Relaxed crystal structures

ThP2 (Pnma), relaxed in r2SCAN+rVV10:
{"group": "Pnma", "cell": {"a": 7.219, "b": 3.855, "c": 9.401}, "sites": [["Th", "4c", 0.2003, 0.25, 0.1531], ["P", "4c", 0.0832, 0.25, 0.461], ["P", "4c", 0.1047, 0.25, 0.8398]]}

TiFeP (Pnma), relaxed in r2SCAN+rVV10:
{"group": "Pnma", "cell": {"a": 5.946, "b": 3.593, "c": 6.794}, "sites": [["Ti", "4c", 0.0216, 0.25, 0.6812], ["Fe", "4c", 0.1481, 0.25, 0.0612], ["P", "4c", 0.7737, 0.25, 0.1211]]}

MnNiP (Pnma), relaxed in r2SCAN+rVV10:
{"group": "Pnma", "cell": {"a": 5.843, "b": 3.568, "c": 6.778}, "sites": [["Mn", "4c", 0.0287, 0.25, 0.672], ["Ni", "4c", 0.1459, 0.25, 0.0617], ["P", "4c", 0.7646, 0.25, 0.1265]]}

TiNiP (Pnma), relaxed in r2SCAN+rVV10:
{"group": "Pnma", "cell": {"a": 6.024, "b": 3.547, "c": 6.864}, "sites": [["Ti", "4c", 0.0249, 0.25, 0.6756], ["Ni", "4c", 0.1473, 0.25, 0.064], ["P", "4c", 0.7701, 0.25, 0.1221]]}

TiNiP (Pnma), relaxed in PBEsol:
{"group": "Pnma", "cell": {"a": 5.991, "b": 3.539, "c": 6.852}, "sites": [["Ti", "4c", 0.0254, 0.25, 0.6756], ["Ni", "4c", 0.1471, 0.25, 0.0633], ["P", "4c", 0.7692, 0.25, 0.1228]]}

KNiP (P63/mmc), relaxed in r2SCAN+rVV10:
{"group": "P6_3/mmc", "cell": {"a": 3.747, "c": 10.409}, "sites": [["K", "2a", 0, 0, 0], ["Ni", "2c", "1/3", "2/3", 0.25], ["P", "2d", "1/3", "2/3", 0.75]]}

TiOsP (Pnma), relaxed in r2SCAN+rVV10:
{"group": "Pnma", "cell": {"a": 6.167, "b": 3.789, "c": 7.076}, "sites": [["Ti", "4c", 0.023, 0.25, 0.676], ["Os", "4c", 0.1566, 0.25, 0.0591], ["P", "4c", 0.7718, 0.25, 0.1267]]}
